Relaxed structures from a DFT study of the aqueous equilibrium [La(H2PO4)(H2O)8]²⁺ ⇌ [La(HPO4)(H2O)7]⁺ + H2O + H⁺; ligand, in any protonation state: phosphate

They can include metastable forms and fragments. Learned potentials proposed many of the starting structures.

A dissolved species (17 H, 1 La, 12 O and 1 P atoms, charge +1, singlet), relaxed in B3LYP-D4 in a continuum of water:
31
pbc="F F F"
La -0.511 -0.332 -0.204
O 1.307 1.435 -0.236
P 2.116 1.77 1.032
O 3.127 0.676 1.334
O 2.914 3.162 0.754
O 1.173 2.109 2.184
O -0.919 -2.781 0.798
O -0.107 -0.32 2.466
O 1.805 -1.551 0.47
O -1.563 1.271 -2.037
O -1.372 -1.924 -2.133
O -3.075 -0.536 0.4
O 1.158 -0.197 -2.331
O -1.328 1.951 0.983
H -3.643 0.173 0.059
H 2.385 -0.805 0.789
H -1.368 -1.535 -3.022
H 1.64 0.48 -1.807
H -0.507 2.184 1.486
H -1.538 2.204 -1.774
H 0.505 -1.015 2.751
H -0.037 -3.141 0.986
H 3.622 3.071 0.095
H -2.011 1.811 1.657
H -3.518 -1.36 0.144
H 0.388 0.53 2.582
H -1.088 1.236 -2.883
H 2.267 -1.926 -0.295
H -1.326 -3.418 0.19
H 1.773 -0.942 -2.421
H -2.268 -2.279 -2.018

A dissolved species (15 H, 1 La, 11 O and 1 P atoms, charge +1, singlet), relaxed in B3LYP-D4 in a continuum of water:
28
pbc="F F F"
La 0.267 -0.017 0.438
O -0.465 -0.189 -1.888
P -1.817 0.221 -2.508
O -2.963 -0.603 -1.943
O -2.011 1.73 -2.425
O -1.768 -0.2 -4.084
O -2.22 -0.894 0.612
O 2.076 -1.574 -0.709
O -1.047 2.227 0.017
O 2.454 0.108 1.944
O 0.323 -2.273 1.838
O -0.557 0.773 2.834
O 1.919 1.798 -0.568
H 2.785 -0.725 2.316
H 1.475 2.417 -1.17
H -1.785 2.379 0.627
H 3.001 -1.424 -0.459
H 1.151 -2.777 1.791
H -0.001 0.505 3.583
H -2.28 -1.817 0.899
H -1.458 0.505 3.078
H 2.068 -1.56 -1.68
H -1.118 0.313 -4.592
H -1.459 2.153 -0.895
H 2.665 1.442 -1.077
H -2.594 -0.866 -0.317
H 0.129 -2.191 2.785
H 3.23 0.539 1.552

A dissolved species (11 H, 1 La, 9 O and 1 P atoms, charge +1, singlet), relaxed in B3LYP-D4 in a continuum of water:
22
pbc="F F F"
La 0.123 -0.612 -0.032
O 2.234 0.734 0.327
P 2.447 1.173 -1.136
O 1.45 0.339 -1.956
O 3.868 1.223 -1.609
O 1.797 2.685 -1.261
O -1.02 -1.66 -2.142
O -0.079 -3.08 0.87
O 0.193 -0.164 2.572
O -0.745 1.875 -0.281
O -2.449 -0.537 0.567
H 2.346 3.373 -0.849
H -1.989 -1.706 -2.149
H -0.772 -1.298 -3.008
H -0.662 -3.695 0.397
H -0.292 -3.195 1.81
H 0.787 0.553 2.848
H -0.649 0.014 3.02
H -1.051 2.288 0.542
H 0.016 2.419 -0.581
H -2.73 -1.072 1.327
H -2.826 0.344 0.722

A dissolved species (15 H, 1 La, 11 O and 1 P atoms, charge +1, singlet), relaxed in B3LYP-D4 in a continuum of water:
28
pbc="F F F"
La -0.565 0.361 -0.094
O 0.819 -1.474 0.847
P 2.322 -1.581 0.524
O 3.113 -0.55 1.315
O 2.547 -1.54 -0.986
O 2.817 -3.069 0.961
O -0.019 -1.412 -2.063
O 1.232 1.409 1.554
O -1.561 1.507 -2.27
O -2.811 -0.916 -0.546
O -1.422 -0.469 2.285
O 1.585 0.996 -1.559
O -2.056 2.377 0.697
H 2.82 -3.198 1.924
H 0.909 -1.638 -1.799
H -0.523 -2.233 -1.959
H 2.004 0.776 1.533
H 1.591 2.27 1.294
H -0.932 1.665 -2.992
H -2.033 2.347 -2.156
H -3.509 -0.865 0.127
H -3.252 -0.725 -1.389
H -1.473 0.19 2.996
H -0.673 -1.044 2.52
H 2.124 0.17 -1.469
H 2.119 1.695 -1.151
H -2.287 2.435 1.637
H -2.89 2.516 0.22

A dissolved species (11 H, 1 La, 9 O and 1 P atoms, charge +1, singlet), relaxed in B3LYP-D4 in a continuum of water:
22
pbc="F F F"
La 0.128 -0.622 -0.003
O 2.254 0.724 0.289
P 2.418 1.17 -1.178
O 1.393 0.34 -1.969
O 3.821 1.221 -1.699
O 1.764 2.682 -1.275
O -1.023 -1.674 -2.108
O -0.115 -3.106 0.818
O 0.285 -0.095 2.566
O -0.754 1.865 -0.248
O -2.428 -0.531 0.628
H 2.321 3.367 -0.87
H -0.811 -1.271 -2.965
H -1.99 -1.756 -2.094
H -0.688 -3.702 0.309
H -0.351 -3.257 1.748
H -0.535 0.087 3.053
H 0.89 0.626 2.804
H -1.055 2.28 0.576
H 0 2.412 -0.558
H -2.723 -1.103 1.355
H -2.8 0.344 0.823

A dissolved species (13 H, 1 La, 10 O and 1 P atoms, charge +1, singlet), relaxed in B3LYP-D4 in a continuum of water:
25
pbc="F F F"
La 0.525 0.304 0.067
O -1.755 0.755 -0.632
P -2.858 -0.249 -1.036
O -3.251 -1.115 0.153
O -4.16 0.626 -1.482
O -2.475 -1.01 -2.294
O 0.475 2.942 0.08
O 0.189 -0.971 -2.184
O 1.497 0.576 2.501
O 2.887 1.124 -0.772
O 2.051 -1.834 0.163
O -0.993 -1.23 1.563
H -4.575 1.091 -0.738
H 1.013 3.419 0.732
H -0.407 3.345 0.129
H -0.801 -1.067 -2.323
H 0.561 -1.863 -2.252
H 1.251 -0.087 3.166
H 2.453 0.708 2.609
H 3.156 2.045 -0.63
H 3.668 0.589 -0.557
H 2.508 -1.993 1.005
H 1.628 -2.679 -0.06
H -0.702 -2.146 1.688
H -1.885 -1.279 1.103

A dissolved species (17 H, 1 La, 12 O and 1 P atoms, charge +1, singlet), relaxed in B3LYP-D4 in a continuum of water:
31
pbc="F F F"
La -0.437 -0.332 -0.264
O 1.367 1.437 -0.126
P 2.134 1.713 1.181
O 3.153 0.619 1.452
O 2.915 3.131 1.002
O 1.155 1.973 2.324
O -1.108 -2.782 0.496
O -0.128 -0.471 2.393
O 1.873 -1.561 0.401
O -1.417 1.507 -1.918
O -1.456 -1.589 -2.362
O -3.068 -0.393 0.196
O 1.264 -0.068 -2.351
O -1.28 1.91 1.033
H -3.579 0.307 -0.24
H 2.434 -0.832 0.786
H -0.849 -1.704 -3.111
H 1.746 0.581 -1.795
H -0.475 2.1 1.58
H -1.83 2.196 -1.372
H 0.473 -1.181 2.665
H -0.619 -3.129 1.259
H 3.62 3.093 0.336
H -1.989 1.736 1.67
H -3.508 -1.22 -0.055
H 0.357 0.372 2.583
H -2.114 1.205 -2.52
H 2.362 -1.875 -0.374
H -1.028 -3.468 -0.186
H 1.877 -0.809 -2.471
H -1.845 -2.465 -2.213

A dissolved species with 12 outer waters (41 H, 1 La, 24 O and 1 P atoms, charge +1, singlet), relaxed in B3LYP-D4 in a continuum of water:
67
pbc="F F F"
La -0.728 0.545 0.11
O 1.423 1.505 0.884
P 2.449 0.935 1.879
O 2.838 -0.494 1.467
O 3.763 1.858 1.802
O 1.95 1.036 3.31
O -1.477 -3.004 1.324
O -0.566 -0.027 2.71
O 0.715 -1.662 0.183
O -2.043 2.02 -1.58
O -1.705 -1.215 -1.711
O -2.936 -0.71 1.053
O 0.865 0.809 -1.978
O -1.422 2.705 1.421
H -3.567 -0.858 0.314
H 1.504 -1.366 0.704
H -1.149 -1.221 -2.535
H 1.754 0.455 -1.733
H -0.85 2.878 2.21
H -3.005 2.042 -1.317
H -0.543 -0.952 3.044
H -1.161 -3.033 2.252
H 4.105 1.997 0.878
H -2.319 2.505 1.769
H -2.529 -1.594 1.244
H 0.263 0.369 3.063
H -2.028 1.714 -2.499
H 1.075 -1.994 -0.67
H -0.702 -2.627 0.852
H 0.569 0.252 -2.732
H -1.608 -2.104 -1.335
O 4.469 2.278 -0.791
H 5.223 2.833 -1.043
H 3.649 2.793 -1.009
O 2.489 -2.45 3.299
H 2.867 -3.25 2.904
H 2.649 -1.73 2.631
O 1.955 -2.383 -2.224
H 2.636 -1.695 -2.044
H 2.435 -3.221 -2.299
O 0.277 3.182 3.535
H -0.153 3.131 4.401
H 0.915 2.421 3.518
O -3.92 1.665 1.993
H -3.629 0.729 1.901
H -4.501 1.697 2.768
O 1.972 3.324 -1.024
H 1.576 2.815 -1.754
H 1.764 2.745 -0.245
O -4.603 1.889 -0.727
H -4.482 1.888 0.248
H -4.692 0.938 -0.959
O 0.038 -1.135 -3.737
H -0.06 -1.258 -4.711
H 0.758 -1.727 -3.423
O -0.184 -2.59 3.734
H -0.348 -2.725 4.679
H 0.804 -2.596 3.619
O -0.322 -1.369 -6.451
H -0.713 -2.212 -6.73
H 0.501 -1.302 -6.961
O -4.382 -0.819 -1.332
H -4.964 -1.522 -1.656
H -3.487 -0.999 -1.705
O 3.368 -0.253 -1.24
H 3.236 -0.41 -0.272
H 3.924 0.553 -1.277

A dissolved species with 12 outer waters (41 H, 1 La, 24 O and 1 P atoms, charge +1, singlet), relaxed in B3LYP-D4 in a continuum of water:
67
pbc="F F F"
La -0.887 -0.28 -0.461
O 0.679 1.768 -0.413
P 1.492 2.168 0.836
O 2.646 1.171 1.034
O 2.111 3.625 0.582
O 0.588 2.292 2.053
O -1.06 -2.789 0.167
O -0.469 -0.255 2.21
O 1.619 -1.208 0.104
O -2.278 1.16 -2.126
O -1.671 -1.722 -2.563
O -3.445 -0.769 0.114
O 0.872 0.15 -2.584
O -1.904 1.969 0.899
H -4.117 -0.432 -0.497
H 2.051 -0.415 0.515
H -1.53 -1.211 -3.389
H 1.18 0.914 -2.056
H -1.083 2.23 1.388
H -2.399 2.118 -1.928
H 0.09 -0.88 2.741
H -0.354 -3.197 0.712
H 2.623 3.687 -0.277
H -2.546 1.726 1.585
H -3.659 -1.72 0.281
H -0.063 0.636 2.344
H -1.98 1.08 -3.055
H 2.155 -1.381 -0.702
H -1.927 -3.131 0.484
H 1.65 -0.449 -2.629
H -1.177 -2.547 -2.675
O -2.587 3.687 -1.102
H -2.4 3.195 -0.266
H -3.51 3.973 -1.026
O 1.154 -1.815 3.73
H 1.936 -1.216 3.643
H 1.305 -2.532 3.077
O 0.619 3.5 -2.523
H 0.529 2.91 -1.734
H 0.289 2.97 -3.264
O 3.324 3.61 -1.814
H 3.672 2.693 -1.74
H 2.459 3.531 -2.276
O -3.138 -0.198 2.871
H -3.449 -0.307 1.948
H -2.156 -0.215 2.761
O 3.166 0.039 3.415
H 2.994 0.482 2.54
H 4.071 -0.298 3.356
O 4.233 1.027 -1.138
H 3.711 1.062 -0.287
H 5.166 1.064 -0.876
O -1.065 0.255 -4.435
H -0.89 0.386 -5.378
H -0.198 0.305 -3.966
O 1.27 -3.469 1.514
H 1.853 -4.201 1.262
H 1.564 -2.682 0.985
O -3.617 -3.348 0.944
H -3.719 -3.261 1.929
H -4.18 -4.085 0.664
O 3.18 -1.247 -2.175
H 3.734 -0.482 -1.874
H 3.776 -1.896 -2.576
O -3.761 -2.771 3.585
H -3.511 -1.822 3.436
H -3.03 -3.148 4.099

A dissolved species with 12 outer waters (39 H, 1 La, 23 O and 1 P atoms, charge +1, singlet), relaxed in B3LYP-D4 in a continuum of water:
64
pbc="F F F"
La -0.349 0.282 0.099
O -0.657 2.237 1.829
P -1.963 2.83 1.24
O -2.374 1.896 0.11
O -3.006 3.149 2.278
O -1.531 4.2 0.463
O -2.398 -0.831 1.42
O 0.572 -0.778 2.42
O -0.096 -2.399 -0.149
O 0.076 2.545 -1.408
O 1.261 -0.281 -1.955
O -1.951 -0.326 -1.937
O 2.168 1.185 0.549
H -0.38 -2.836 0.682
H -0.19 3.352 -0.931
H 2.684 0.487 1.011
H 1.822 0.469 -2.238
H 0.374 -0.169 3.17
H -2.719 -0.282 2.185
H -1.945 0.439 -2.565
H -2.121 -1.685 1.812
H 1.547 -0.888 2.371
H -1.272 4.922 1.059
H 1.113 -0.855 -2.744
H 1.024 2.643 -1.651
H 0.878 -2.545 -0.222
H -2.868 -0.409 -1.579
H 2.135 1.966 1.158
O -0.459 1.025 4.173
H -0.535 1.605 3.365
H -0.002 1.552 4.845
O 2.923 -3.841 -2.855
H 2.262 -3.29 -3.339
H 3.75 -3.735 -3.348
O -3.211 0.685 3.552
H -2.349 0.71 4.016
H -3.269 1.587 3.152
O 2.61 -2.286 -0.6
H 2.293 -1.484 -1.077
H 2.86 -2.91 -1.322
O 2.715 2.09 -1.919
H 2.78 1.811 -0.972
H 3.54 2.545 -2.143
O 3.227 -1.07 1.731
H 4.073 -1.239 2.172
H 3.193 -1.651 0.933
O -1.3 -2.912 -2.587
H -0.869 -2.974 -1.705
H -1.661 -1.996 -2.544
O 0.946 -2.195 -3.88
H 0.081 -2.535 -3.518
H 0.798 -2.029 -4.823
O -4.277 -0.774 -0.573
H -3.693 -0.888 0.216
H -4.643 -1.653 -0.75
O 1.728 3.362 2.125
H 1.809 4.172 1.599
H 0.778 3.082 2.032
O -1.644 1.916 -3.456
H -0.976 2.235 -2.803
H -1.149 1.766 -4.275
O -0.956 -2.998 2.393
H -0.904 -3.7 3.058
H -0.305 -2.299 2.648

A dissolved species with 12 outer waters (39 H, 1 La, 23 O and 1 P atoms, charge +1, singlet), relaxed in B3LYP-D4 in a continuum of water:
64
pbc="F F F"
La 0.379 -0.465 -0.402
O 0.835 1.486 1.339
P -0.483 2.233 1.174
O -1.395 1.318 0.315
O -1.139 2.703 2.457
O -0.125 3.519 0.264
O -1.762 -1.828 0.493
O 0.984 -1.169 2.133
O 0.751 -3.07 -0.465
O 0.701 1.818 -1.891
O 1.845 -1.07 -2.615
O -1.063 -0.941 -2.537
O 2.987 0.061 -0.043
H 0.568 -3.525 0.379
H 0.559 2.596 -1.315
H 3.614 -0.702 0.051
H 2.418 -0.296 -2.82
H 1.001 -0.238 2.423
H -2.375 -1.255 1.024
H -1.345 -0.1 -2.975
H -1.451 -2.539 1.095
H 1.895 -1.533 2.295
H -0.931 4.076 0.029
H 1.184 -1.117 -3.325
H 1.638 1.846 -2.185
H 1.607 -3.397 -0.813
H -1.877 -1.475 -2.386
H 3.041 0.565 0.784
O -1.524 1.575 -3.54
H -0.674 1.775 -3.088
H -2.198 1.893 -2.896
O -0.34 -3.568 2.091
H -0.584 -4.117 2.85
H 0.081 -2.758 2.448
O 3.393 -2.301 2.585
H 3.257 -3.222 2.855
H 3.866 -2.349 1.72
O -2.129 0.785 4.096
H -1.742 1.523 3.555
H -2.677 1.222 4.764
O -3.334 0.019 1.684
H -2.72 0.605 1.174
H -3.059 0.179 2.614
O -2.357 4.836 -0.322
H -2.748 4.812 0.585
H -2.774 4.074 -0.785
O -3.195 -2.481 -1.728
H -2.741 -2.386 -0.854
H -3.102 -3.415 -1.966
O 4.557 -2.144 0.112
H 4.172 -2.671 -0.634
H 5.511 -2.089 -0.047
O 3.309 1.243 -2.467
H 3.452 0.949 -1.537
H 4.141 1.624 -2.783
O -3.122 2.399 -1.419
H -4.006 2.033 -1.273
H -2.53 1.957 -0.749
O 3.135 -3.337 -1.836
H 3.415 -3.968 -2.515
H 2.752 -2.558 -2.309
O -3.137 4.508 2.312
H -2.434 3.812 2.41
H -3.977 4.035 2.41
